Relaxed structures from a DFT study of the reaction O-H* + (O)2GaEt* → (O)3Ga* + C2H6 (later ligand exchange; following O-H* + GaEt3 → O-GaEt2* + C2H6 and then O-H* + O-GaEt2* → (O)2GaEt* + C2H6; the grafted Ga is bonded to two O and two OH of the surface) on hydroxylated β-Ga2O3(010), with 5.8 terminal OH and 5.8 bridging OH per nm²

They can include metastable forms and reference structures, such as a clean host or a free molecule. Learned potentials proposed many of the starting structures, and made any amorphous part.

A slab (C2Ga49H35O88), relaxed in r2SCAN+rVV10 with the first 64 atoms held:
174
Lattice="11.595 0 0 -2.9132 11.8541 0 0 0 27.5" pbc="T T F"
H 0.086 2.013 6
H 5.876 2.017 6.003
H 3.481 5.823 6.08
H 9.279 5.826 6.08
H 0.776 6.104 6.14
H 6.575 6.106 6.142
H 3.143 9.469 6.338
H 8.938 9.467 6.337
O 2.661 6.245 6.366
O 8.458 6.245 6.366
O -0.102 5.953 6.536
O 5.697 5.956 6.538
O 2.764 10.25 6.752
O 8.56 10.249 6.75
O -0.211 1.915 6.909
O 5.583 1.913 6.912
H -0.789 7.461 7.334
H 5.008 7.463 7.335
H 4.661 0.448 7.402
H 10.461 0.448 7.402
H -1.98 11.414 7.382
H 3.818 11.414 7.382
H 4.384 3.201 7.571
H 10.173 3.206 7.567
Ga 0.117 4.928 8.009
Ga 5.914 4.929 8.009
Ga 2.827 6.977 7.999
Ga 8.624 6.977 8
O 1.466 0.061 8.066
O 7.262 0.062 8.067
O -1.32 7.886 8.054
O 4.476 7.888 8.054
O 1.3 11.826 8.138
O 7.098 11.827 8.137
O 1.547 3.789 8.156
O 7.344 3.789 8.156
O 4.306 3.982 8.152
O 10.102 3.982 8.155
O 1.374 8.075 8.206
O 7.172 8.075 8.206
Ga 1.709 9.922 8.244
Ga 7.506 9.922 8.244
Ga 1.116 1.959 8.26
Ga 6.912 1.959 8.261
Ga 2.921 4.041 9.534
Ga 8.717 4.042 9.535
Ga 4.236 1.048 9.644
Ga 10.034 1.049 9.644
O 2.686 2.036 9.598
O 8.483 2.036 9.598
O 0.06 5.902 9.586
O 5.857 5.903 9.587
O 2.857 5.961 9.554
O 8.654 5.961 9.554
Ga -0.03 7.827 9.558
Ga 5.768 7.827 9.558
O 0.17 9.834 9.603
O 5.967 9.835 9.604
Ga -1.381 10.825 9.586
Ga 4.416 10.825 9.586
O 2.834 9.941 9.747
O 8.632 9.941 9.747
O 0.026 1.931 9.768
O 5.823 1.93 9.769
O 9.959 3.995 11.044
O -1.3 7.865 11.036
O 4.511 7.884 11.043
O 7.347 3.849 11.125
O 1.534 3.864 11.139
O 4.145 3.979 11.051
Ga 5.764 4.828 11.062
Ga -0.033 4.877 11.116
Ga 2.9 7.014 11.064
Ga 8.693 6.974 11.103
O 1.324 8.011 11.132
O 7.133 8.001 11.144
O -1.404 11.826 11.148
O 10.075 0.038 11.182
O 4.266 0.053 11.187
Ga 1.317 1.883 11.217
Ga 7.136 1.869 11.21
Ga 1.541 9.993 11.202
Ga 7.355 9.981 11.211
O 4.402 11.81 11.154
O 8.577 2.048 12.637
Ga 8.808 4.035 12.557
Ga 2.959 4.071 12.557
O 0.041 5.911 12.647
O 5.848 5.887 12.566
O 8.621 5.946 12.637
O 2.814 5.98 12.586
Ga -0.142 7.82 12.555
Ga 5.691 7.798 12.563
O 0.093 9.805 12.627
Ga 10.144 1.042 12.731
Ga 4.336 1.097 12.711
O 0.153 1.928 12.744
O 5.963 1.929 12.72
O 2.754 2.09 12.658
O 5.907 9.777 12.651
O 2.717 9.932 12.721
O 8.514 9.941 12.741
Ga -1.473 10.819 12.696
Ga 4.336 10.786 12.692
O 4.254 4.02 14.003
O 10.108 3.975 14.008
O 4.412 7.837 14.021
O -1.433 7.879 14.011
O 7.406 3.866 14.139
Ga 5.862 4.869 14.079
Ga 2.813 6.977 14.128
O 1.269 7.982 14.139
O 1.487 -0.001 14.228
O 4.284 0.068 14.229
Ga 1.383 1.936 14.233
Ga 7.193 1.853 14.222
O 1.582 3.957 14.218
Ga 8.638 6.876 14.249
O 7.088 7.912 14.201
Ga 7.265 9.923 14.228
Ga 1.473 10.006 14.198
O 4.361 11.795 14.24
O 10.086 0.005 14.251
Ga 0.026 4.992 14.265
Ga -0.23 7.923 15.45
Ga 8.921 3.932 15.453
Ga 3.156 4.017 15.512
Ga 5.538 7.826 15.529
O 0.08 9.779 15.536
O 5.82 1.97 15.63
O 8.575 2.085 15.563
O 2.759 2.17 15.611
O 5.912 5.917 15.605
O 5.865 9.681 15.58
O 2.821 5.924 15.676
O 2.752 9.897 15.719
Ga 10.018 1 15.816
Ga 4.202 1.053 15.797
O 0.078 1.943 15.773
O 8.723 5.806 15.767
O -0.051 6.053 15.792
O 8.563 9.894 15.782
Ga -1.388 10.835 15.768
Ga 4.413 10.78 15.792
H 5.784 2.743 16.22
H 5.443 5.439 16.33
H 3.362 6.419 16.357
H 2.216 10.3 16.441
H 0.65 1.514 16.454
H 8.005 10.369 16.456
H -0.719 3.416 16.753
H 9.435 8.454 16.815
O 4.476 4.044 16.863
O 10.076 3.925 16.957
O 4.481 7.512 17.021
O -1.353 7.94 16.971
Ga 10.104 5.94 17.148
O 1.509 0.029 17.259
O 4.409 0.019 17.264
O 7.315 11.79 17.269
O 4.581 11.501 17.43
H 4.151 8.298 17.466
H 6.698 0.113 17.711
H 6.433 11.643 17.66
H 0.637 11.747 17.694
H 4.178 4.063 17.775
H -2.202 11.708 17.778
C 9.898 5.878 19.099
H 9.261 5.013 19.298
H 8.363 7.405 19.346
H -0.718 5.623 19.517
H -1.596 7.995 19.595
C 9.343 7.139 19.753
H 9.218 7.008 20.832

A slab (Ga49H29O88), relaxed in r2SCAN+rVV10 with the first 64 atoms held:
166
Lattice="11.595 0 0 -2.9132 11.8541 0 0 0 27.5" pbc="T T F"
H 0.086 2.013 6
H 5.876 2.017 6.003
H 3.481 5.823 6.08
H 9.279 5.826 6.08
H 0.776 6.104 6.14
H 6.575 6.106 6.142
H 3.143 9.469 6.338
H 8.938 9.467 6.337
O 2.661 6.245 6.366
O 8.458 6.245 6.366
O -0.102 5.953 6.536
O 5.697 5.956 6.538
O 2.764 10.25 6.752
O 8.56 10.249 6.75
O -0.211 1.915 6.909
O 5.583 1.913 6.912
H -0.789 7.461 7.334
H 5.008 7.463 7.335
H 4.661 0.448 7.402
H 10.461 0.448 7.402
H -1.98 11.414 7.382
H 3.818 11.414 7.382
H 4.384 3.201 7.571
H 10.173 3.206 7.567
Ga 0.117 4.928 8.009
Ga 5.914 4.929 8.009
Ga 2.827 6.977 7.999
Ga 8.624 6.977 8
O 1.466 0.061 8.066
O 7.262 0.062 8.067
O -1.32 7.886 8.054
O 4.476 7.888 8.054
O 1.3 11.826 8.138
O 7.098 11.827 8.137
O 1.547 3.789 8.156
O 7.344 3.789 8.156
O 4.306 3.982 8.152
O 10.102 3.982 8.155
O 1.374 8.075 8.206
O 7.172 8.075 8.206
Ga 1.709 9.922 8.244
Ga 7.506 9.922 8.244
Ga 1.116 1.959 8.26
Ga 6.912 1.959 8.261
Ga 2.921 4.041 9.534
Ga 8.717 4.042 9.535
Ga 4.236 1.048 9.644
Ga 10.034 1.049 9.644
O 2.686 2.036 9.598
O 8.483 2.036 9.598
O 0.06 5.902 9.586
O 5.857 5.903 9.587
O 2.857 5.961 9.554
O 8.654 5.961 9.554
Ga -0.03 7.827 9.558
Ga 5.768 7.827 9.558
O 0.17 9.834 9.603
O 5.967 9.835 9.604
Ga -1.381 10.825 9.586
Ga 4.416 10.825 9.586
O 2.834 9.941 9.747
O 8.632 9.941 9.747
O 0.026 1.931 9.768
O 5.823 1.93 9.769
O 4.147 3.979 11.05
O 9.955 3.982 11.047
O 4.51 7.882 11.043
O 1.538 3.854 11.128
O 7.345 3.85 11.131
Ga 5.762 4.832 11.063
Ga -0.032 4.857 11.086
Ga 2.899 7.009 11.07
Ga 8.698 6.987 11.091
O -1.292 7.873 11.051
O 1.327 8.011 11.144
O 7.133 8.007 11.14
O 4.271 0.045 11.183
O 10.075 0.044 11.185
Ga 1.325 1.873 11.216
Ga 7.132 1.868 11.213
Ga 1.545 9.987 11.209
Ga 7.353 9.987 11.211
O -1.406 11.818 11.153
O 4.402 11.813 11.155
O 2.764 2.066 12.646
Ga 8.797 4.039 12.555
Ga 2.965 4.055 12.557
O 0.035 5.898 12.6
O 5.854 5.895 12.563
O 2.813 5.972 12.592
O 8.634 5.958 12.624
Ga -0.138 7.816 12.589
Ga 5.686 7.81 12.564
O 0.096 9.803 12.642
O 5.9 9.794 12.65
Ga 4.343 1.08 12.712
Ga 10.144 1.058 12.728
O 0.157 1.933 12.743
O 5.966 1.918 12.727
O 8.569 2.053 12.651
O 2.716 9.945 12.735
O 8.511 9.939 12.741
Ga -1.472 10.814 12.706
Ga 4.331 10.804 12.704
O 10.082 3.944 14.03
O 4.273 4.007 13.998
O 4.404 7.835 14.021
O 7.389 3.867 14.147
Ga 0.052 4.9 14.15
Ga 5.857 4.892 14.081
Ga 2.808 6.968 14.137
O -1.385 7.88 14.078
O 4.282 0.061 14.237
Ga 1.395 1.911 14.235
Ga 7.191 1.862 14.24
O 1.625 3.914 14.155
Ga 8.638 6.955 14.192
O 7.064 7.932 14.17
O 1.277 7.987 14.174
Ga 7.251 9.949 14.225
Ga 1.463 10 14.215
O -1.435 11.838 14.245
O 10.075 0.032 14.254
O 4.372 11.811 14.259
Ga 3.175 4.003 15.504
Ga 8.869 3.964 15.454
Ga 5.526 7.839 15.529
O 5.825 1.958 15.646
O 8.594 2.135 15.625
O 2.765 2.166 15.621
O 0.033 5.928 15.639
O 5.921 5.933 15.61
Ga -0.174 7.924 15.563
O 5.855 9.69 15.587
O 0.077 9.788 15.574
O 8.693 5.841 15.677
O 2.841 5.898 15.674
O 2.751 9.907 15.735
O 8.55 9.866 15.719
Ga 4.202 1.039 15.807
Ga 10.042 1.02 15.82
O 0.071 2 15.771
Ga -1.421 10.799 15.793
Ga 4.409 10.793 15.814
H 5.755 2.75 16.212
H 5.451 5.453 16.332
H 3.381 6.397 16.356
H 0.641 1.574 16.454
H 8.008 10.197 16.466
H 2.212 10.3 16.46
O 4.511 4.035 16.848
Ga -1.418 6.018 16.828
O 4.46 7.507 17.012
O 9.816 4.221 17.236
O -1.027 7.704 17.208
O 1.47 0.031 17.254
O 4.403 0.028 17.289
O 10.21 0.013 17.31
H 10.58 3.645 17.364
H 4.097 8.284 17.445
O 4.562 11.525 17.447
H 6.664 0.115 17.723
H 0.625 11.734 17.701
H 6.407 11.727 17.684
H 4.225 4.009 17.765
H -2.247 11.718 17.768

A slab (Ga49H29O88), relaxed in r2SCAN+rVV10 with the first 64 atoms held:
166
Lattice="11.595 0 0 -2.9132 11.8541 0 0 0 27.5" pbc="T T F"
H 0.086 2.013 6
H 5.876 2.017 6.003
H 3.481 5.823 6.08
H 9.279 5.826 6.08
H 0.776 6.104 6.14
H 6.575 6.106 6.142
H 3.143 9.469 6.338
H 8.938 9.467 6.337
O 2.661 6.245 6.366
O 8.458 6.245 6.366
O -0.102 5.953 6.536
O 5.697 5.956 6.538
O 2.764 10.25 6.752
O 8.56 10.249 6.75
O -0.211 1.915 6.909
O 5.583 1.913 6.912
H -0.789 7.461 7.334
H 5.008 7.463 7.335
H 4.661 0.448 7.402
H 10.461 0.448 7.402
H -1.98 11.414 7.382
H 3.818 11.414 7.382
H 4.384 3.201 7.571
H 10.173 3.206 7.567
Ga 0.117 4.928 8.009
Ga 5.914 4.929 8.009
Ga 2.827 6.977 7.999
Ga 8.624 6.977 8
O 1.466 0.061 8.066
O 7.262 0.062 8.067
O -1.32 7.886 8.054
O 4.476 7.888 8.054
O 1.3 11.826 8.138
O 7.098 11.827 8.137
O 1.547 3.789 8.156
O 7.344 3.789 8.156
O 4.306 3.982 8.152
O 10.102 3.982 8.155
O 1.374 8.075 8.206
O 7.172 8.075 8.206
Ga 1.709 9.922 8.244
Ga 7.506 9.922 8.244
Ga 1.116 1.959 8.26
Ga 6.912 1.959 8.261
Ga 2.921 4.041 9.534
Ga 8.717 4.042 9.535
Ga 4.236 1.048 9.644
Ga 10.034 1.049 9.644
O 2.686 2.036 9.598
O 8.483 2.036 9.598
O 0.06 5.902 9.586
O 5.857 5.903 9.587
O 2.857 5.961 9.554
O 8.654 5.961 9.554
Ga -0.03 7.827 9.558
Ga 5.768 7.827 9.558
O 0.17 9.834 9.603
O 5.967 9.835 9.604
Ga -1.381 10.825 9.586
Ga 4.416 10.825 9.586
O 2.834 9.941 9.747
O 8.632 9.941 9.747
O 0.026 1.931 9.768
O 5.823 1.93 9.769
O 4.146 3.976 11.049
O -1.3 7.88 11.036
O 4.509 7.879 11.043
O 7.342 3.847 11.135
O 1.534 3.851 11.137
O 9.949 3.982 11.051
Ga 5.762 4.831 11.065
Ga -0.038 4.851 11.084
Ga 2.899 7.008 11.068
Ga 8.692 6.989 11.084
O 1.326 8.015 11.135
O 7.131 8.009 11.136
O 10.078 0.046 11.189
O 4.267 0.05 11.187
Ga 1.319 1.872 11.225
Ga 7.133 1.869 11.216
Ga 1.545 9.996 11.205
Ga 7.354 9.991 11.214
O -1.403 11.817 11.158
O 4.402 11.814 11.152
Ga -0.136 7.826 12.548
Ga 2.969 4.046 12.56
Ga 8.792 4.038 12.572
O 0.036 5.91 12.592
O 5.85 5.89 12.569
O 2.809 5.961 12.584
O 8.624 5.959 12.607
Ga 5.692 7.808 12.562
O 0.093 9.809 12.647
O 5.904 9.79 12.644
Ga 4.337 1.079 12.722
Ga 10.144 1.052 12.743
O 5.961 1.916 12.729
O 8.571 2.049 12.651
O 2.76 2.071 12.665
O 2.716 9.948 12.725
O 8.517 9.937 12.744
Ga -1.475 10.825 12.72
Ga 4.337 10.798 12.695
O 0.164 1.916 12.753
O 4.268 4.017 14.005
O 10.068 3.987 14.028
O 4.405 7.84 14.016
O -1.401 7.88 14.044
Ga 0.043 4.918 14.141
Ga 5.872 4.878 14.086
Ga 2.827 6.951 14.127
O 1.301 7.985 14.123
O 4.255 0.051 14.245
Ga 7.183 1.855 14.24
O 1.607 3.928 14.192
O 7.404 3.864 14.168
Ga 8.624 6.933 14.18
O 7.063 7.931 14.16
Ga 7.264 9.936 14.234
Ga 1.48 9.998 14.211
O 4.357 11.797 14.25
O 10.085 0.01 14.262
Ga 1.378 1.914 14.277
O -1.447 11.836 14.279
Ga -0.151 7.892 15.44
Ga 8.907 3.909 15.524
Ga 3.183 4.004 15.518
Ga 5.527 7.835 15.524
O 5.797 1.958 15.633
O 8.546 2.074 15.606
O 2.754 2.171 15.642
O 5.917 5.935 15.609
O 0.058 6.016 15.63
O 0.07 9.718 15.585
O 5.859 9.681 15.583
O -0.023 2 15.669
O 2.841 5.907 15.68
O 8.703 5.882 15.679
O 2.745 9.903 15.736
Ga 4.184 1.032 15.822
Ga 9.998 0.991 15.838
O 8.565 9.837 15.76
Ga -1.404 10.794 15.813
Ga 4.411 10.785 15.803
H 5.758 2.735 16.218
H -0.063 2.755 16.28
H 5.454 5.455 16.337
H 3.387 6.41 16.356
H 2.215 10.333 16.451
H 8.025 10.28 16.464
Ga -1.388 5.798 16.801
O 4.509 4.048 16.864
O 4.46 7.514 17.012
O 9.979 4.055 17.072
O -1.013 7.573 17.261
O 1.511 11.841 17.273
O 7.354 11.781 17.272
H 4.092 8.297 17.43
O -1.243 11.516 17.45
O 4.59 11.499 17.442
H -1.721 8.166 17.536
H 0.841 0.059 17.743
H 6.705 0.108 17.725
H 6.489 11.63 17.693
H 0.642 11.677 17.681
H 4.217 4.02 17.778

A slab (Ga49H29O88), relaxed in r2SCAN+rVV10 with the first 64 atoms held:
166
Lattice="11.595 0 0 -2.9132 11.8541 0 0 0 27.5" pbc="T T F"
H 0.086 2.013 6
H 5.876 2.017 6.003
H 3.481 5.823 6.08
H 9.279 5.826 6.08
H 0.776 6.104 6.14
H 6.575 6.106 6.142
H 3.143 9.469 6.338
H 8.938 9.467 6.337
O 2.661 6.245 6.366
O 8.458 6.245 6.366
O -0.102 5.953 6.536
O 5.697 5.956 6.538
O 2.764 10.25 6.752
O 8.56 10.249 6.75
O -0.211 1.915 6.909
O 5.583 1.913 6.912
H -0.789 7.461 7.334
H 5.008 7.463 7.335
H 4.661 0.448 7.402
H 10.461 0.448 7.402
H -1.98 11.414 7.382
H 3.818 11.414 7.382
H 4.384 3.201 7.571
H 10.173 3.206 7.567
Ga 0.117 4.928 8.009
Ga 5.914 4.929 8.009
Ga 2.827 6.977 7.999
Ga 8.624 6.977 8
O 1.466 0.061 8.066
O 7.262 0.062 8.067
O -1.32 7.886 8.054
O 4.476 7.888 8.054
O 1.3 11.826 8.138
O 7.098 11.827 8.137
O 1.547 3.789 8.156
O 7.344 3.789 8.156
O 4.306 3.982 8.152
O 10.102 3.982 8.155
O 1.374 8.075 8.206
O 7.172 8.075 8.206
Ga 1.709 9.922 8.244
Ga 7.506 9.922 8.244
Ga 1.116 1.959 8.26
Ga 6.912 1.959 8.261
Ga 2.921 4.041 9.534
Ga 8.717 4.042 9.535
Ga 4.236 1.048 9.644
Ga 10.034 1.049 9.644
O 2.686 2.036 9.598
O 8.483 2.036 9.598
O 0.06 5.902 9.586
O 5.857 5.903 9.587
O 2.857 5.961 9.554
O 8.654 5.961 9.554
Ga -0.03 7.827 9.558
Ga 5.768 7.827 9.558
O 0.17 9.834 9.603
O 5.967 9.835 9.604
Ga -1.381 10.825 9.586
Ga 4.416 10.825 9.586
O 2.834 9.941 9.747
O 8.632 9.941 9.747
O 0.026 1.931 9.768
O 5.823 1.93 9.769
O 4.147 3.979 11.05
O 9.955 3.982 11.047
O 4.51 7.882 11.043
O 1.538 3.854 11.129
O 7.345 3.85 11.131
Ga 5.762 4.832 11.063
Ga -0.032 4.857 11.086
Ga 2.899 7.009 11.07
Ga 8.698 6.987 11.091
O -1.292 7.872 11.052
O 1.327 8.011 11.144
O 7.133 8.007 11.141
O 4.272 0.046 11.183
O 10.075 0.044 11.186
Ga 1.324 1.874 11.216
Ga 7.131 1.868 11.214
Ga 1.545 9.987 11.21
Ga 7.355 9.987 11.211
O -1.406 11.818 11.153
O 4.402 11.813 11.154
O 2.764 2.066 12.647
Ga 8.799 4.038 12.555
Ga 2.965 4.055 12.558
O 0.035 5.897 12.601
O 5.854 5.895 12.563
O 2.813 5.972 12.592
O 8.634 5.958 12.623
Ga -0.136 7.816 12.589
Ga 5.687 7.811 12.564
O 0.097 9.804 12.641
Ga 4.343 1.08 12.712
Ga 10.145 1.057 12.729
O 0.157 1.933 12.743
O 5.967 1.917 12.728
O 8.57 2.053 12.651
O 5.9 9.794 12.65
O 2.716 9.945 12.735
O 8.512 9.94 12.741
Ga -1.471 10.814 12.707
Ga 4.331 10.804 12.703
O 10.082 3.945 14.031
O 4.274 4.006 13.997
O 4.404 7.837 14.022
O 7.389 3.867 14.148
Ga 5.857 4.891 14.08
Ga 2.809 6.968 14.137
O -1.384 7.88 14.076
O 4.283 0.061 14.237
Ga 1.396 1.91 14.235
Ga 7.192 1.861 14.241
O 1.626 3.915 14.155
Ga 0.053 4.9 14.152
Ga 8.638 6.956 14.191
O 7.063 7.931 14.169
O 1.277 7.987 14.174
Ga 7.251 9.949 14.225
Ga 1.464 10 14.215
O -1.435 11.837 14.246
O 10.075 0.032 14.255
O 4.373 11.81 14.259
Ga 3.176 4.003 15.504
Ga 8.868 3.964 15.454
Ga 5.528 7.838 15.529
O 5.826 1.956 15.647
O 8.594 2.135 15.625
O 2.765 2.165 15.621
O 0.033 5.928 15.641
O 5.921 5.932 15.609
Ga -0.174 7.925 15.562
O 5.859 9.69 15.589
O 0.078 9.788 15.574
O 8.693 5.843 15.675
O 2.842 5.899 15.674
O 2.753 9.906 15.735
O 8.555 9.858 15.714
Ga 4.202 1.038 15.807
Ga 10.043 1.02 15.82
O 0.071 2.002 15.768
Ga -1.419 10.799 15.794
Ga 4.411 10.792 15.814
H 5.759 2.747 16.214
H 5.45 5.452 16.331
H 3.382 6.397 16.356
H 0.641 1.581 16.453
H 8.012 10.169 16.467
H 2.215 10.299 16.46
O 4.511 4.036 16.849
Ga -1.42 6.02 16.828
O 4.463 7.507 17.013
O 9.805 4.226 17.24
O -1.026 7.705 17.208
O 1.468 0.026 17.257
O 4.404 0.027 17.288
O 10.214 0.024 17.316
H 10.562 3.645 17.387
H 4.101 8.284 17.447
O 4.564 11.527 17.446
H 6.666 0.118 17.721
H 0.629 11.732 17.703
H 6.41 11.736 17.689
H 4.224 4.02 17.765
H -2.257 11.721 17.762

A slab (Ga49H29O88), relaxed in r2SCAN+rVV10 with the first 64 atoms held:
166
Lattice="11.595 0 0 -2.9132 11.8541 0 0 0 27.5" pbc="T T F"
H 0.086 2.013 6
H 5.876 2.017 6.003
H 3.481 5.823 6.08
H 9.279 5.826 6.08
H 0.776 6.104 6.14
H 6.575 6.106 6.142
H 3.143 9.469 6.338
H 8.938 9.467 6.337
O 2.661 6.245 6.366
O 8.458 6.245 6.366
O -0.102 5.953 6.536
O 5.697 5.956 6.538
O 2.764 10.25 6.752
O 8.56 10.249 6.75
O -0.211 1.915 6.909
O 5.583 1.913 6.912
H -0.789 7.461 7.334
H 5.008 7.463 7.335
H 4.661 0.448 7.402
H 10.461 0.448 7.402
H -1.98 11.414 7.382
H 3.818 11.414 7.382
H 4.384 3.201 7.571
H 10.173 3.206 7.567
Ga 0.117 4.928 8.009
Ga 5.914 4.929 8.009
Ga 2.827 6.977 7.999
Ga 8.624 6.977 8
O 1.466 0.061 8.066
O 7.262 0.062 8.067
O -1.32 7.886 8.054
O 4.476 7.888 8.054
O 1.3 11.826 8.138
O 7.098 11.827 8.137
O 1.547 3.789 8.156
O 7.344 3.789 8.156
O 4.306 3.982 8.152
O 10.102 3.982 8.155
O 1.374 8.075 8.206
O 7.172 8.075 8.206
Ga 1.709 9.922 8.244
Ga 7.506 9.922 8.244
Ga 1.116 1.959 8.26
Ga 6.912 1.959 8.261
Ga 2.921 4.041 9.534
Ga 8.717 4.042 9.535
Ga 4.236 1.048 9.644
Ga 10.034 1.049 9.644
O 2.686 2.036 9.598
O 8.483 2.036 9.598
O 0.06 5.902 9.586
O 5.857 5.903 9.587
O 2.857 5.961 9.554
O 8.654 5.961 9.554
Ga -0.03 7.827 9.558
Ga 5.768 7.827 9.558
O 0.17 9.834 9.603
O 5.967 9.835 9.604
Ga -1.381 10.825 9.586
Ga 4.416 10.825 9.586
O 2.834 9.941 9.747
O 8.632 9.941 9.747
O 0.026 1.931 9.768
O 5.823 1.93 9.769
O -1.296 7.876 11.038
O 4.51 7.885 11.042
O 7.343 3.849 11.138
O 1.534 3.855 11.135
O 4.146 3.978 11.051
O 9.95 3.986 11.058
Ga 5.763 4.832 11.068
Ga -0.038 4.86 11.097
Ga 2.902 7.011 11.065
Ga 8.692 6.991 11.078
O 1.327 8.01 11.136
O 7.13 8.01 11.134
O 4.267 0.05 11.187
O 10.076 0.046 11.187
Ga 1.318 1.876 11.217
Ga 7.133 1.873 11.217
Ga 1.545 9.994 11.207
Ga 7.349 9.99 11.21
O -1.404 11.819 11.153
O 4.399 11.816 11.151
Ga 8.8 4.04 12.588
Ga 2.965 4.056 12.559
O 0.031 5.899 12.623
O 5.847 5.893 12.571
O 2.812 5.97 12.582
O 8.624 5.96 12.598
Ga -0.131 7.818 12.552
Ga 5.689 7.812 12.563
O 0.101 9.803 12.642
O 5.899 9.8 12.642
Ga 10.141 1.05 12.738
Ga 4.342 1.077 12.722
O 0.157 1.926 12.745
O 5.963 1.916 12.733
O 2.761 2.07 12.66
O 8.572 2.051 12.651
O 2.714 9.948 12.731
O 8.512 9.937 12.739
Ga -1.472 10.807 12.7
Ga 4.331 10.803 12.695
O 4.266 4.015 14.004
O -1.403 7.904 14.032
O 4.396 7.852 14.014
O 10.057 3.977 14.067
Ga 5.867 4.88 14.089
Ga 2.822 6.956 14.125
O 7.049 7.947 14.144
O 1.292 7.984 14.141
O 4.263 0.055 14.249
Ga 1.398 1.905 14.231
Ga 7.195 1.859 14.243
O 1.613 3.935 14.177
O 7.396 3.862 14.179
Ga 0.032 4.904 14.187
Ga 8.619 6.96 14.152
Ga 7.254 9.946 14.227
Ga 1.478 9.999 14.219
O -1.423 11.825 14.244
O 4.362 11.801 14.25
O 10.093 0.021 14.265
Ga -0.173 7.891 15.448
Ga 3.168 4.009 15.509
Ga 5.515 7.842 15.523
O 5.811 1.952 15.65
O 8.569 2.077 15.599
O 2.749 2.169 15.636
Ga 8.873 3.932 15.563
O 5.896 5.943 15.607
O 8.67 5.924 15.639
O 0.067 9.723 15.596
O 5.862 9.687 15.59
O 0.05 2.014 15.676
O 2.824 5.91 15.676
O 0.011 6.013 15.675
O 2.749 9.922 15.745
Ga 4.188 1.041 15.821
Ga 10.041 1.034 15.831
O 8.569 9.837 15.76
Ga -1.404 10.806 15.788
Ga 4.42 10.8 15.808
H 5.764 2.737 16.225
H 5.435 5.463 16.335
H 3.368 6.414 16.353
H 0.567 1.942 16.491
H 2.215 10.344 16.462
H 8.023 10.287 16.45
Ga 10.12 5.841 16.827
O 4.492 4.045 16.859
O 4.437 7.523 17.004
O 9.747 4.149 17.2
O -1.1 7.631 17.24
O 1.48 11.848 17.275
O 7.383 11.821 17.273
H -1.853 8.212 17.403
H 4.062 8.306 17.417
O 4.624 11.513 17.445
O -1.337 11.689 17.36
H 6.774 0.18 17.72
H 0.616 11.702 17.694
H 6.511 11.678 17.686
H -2.227 11.769 17.736
H 4.198 4.039 17.773
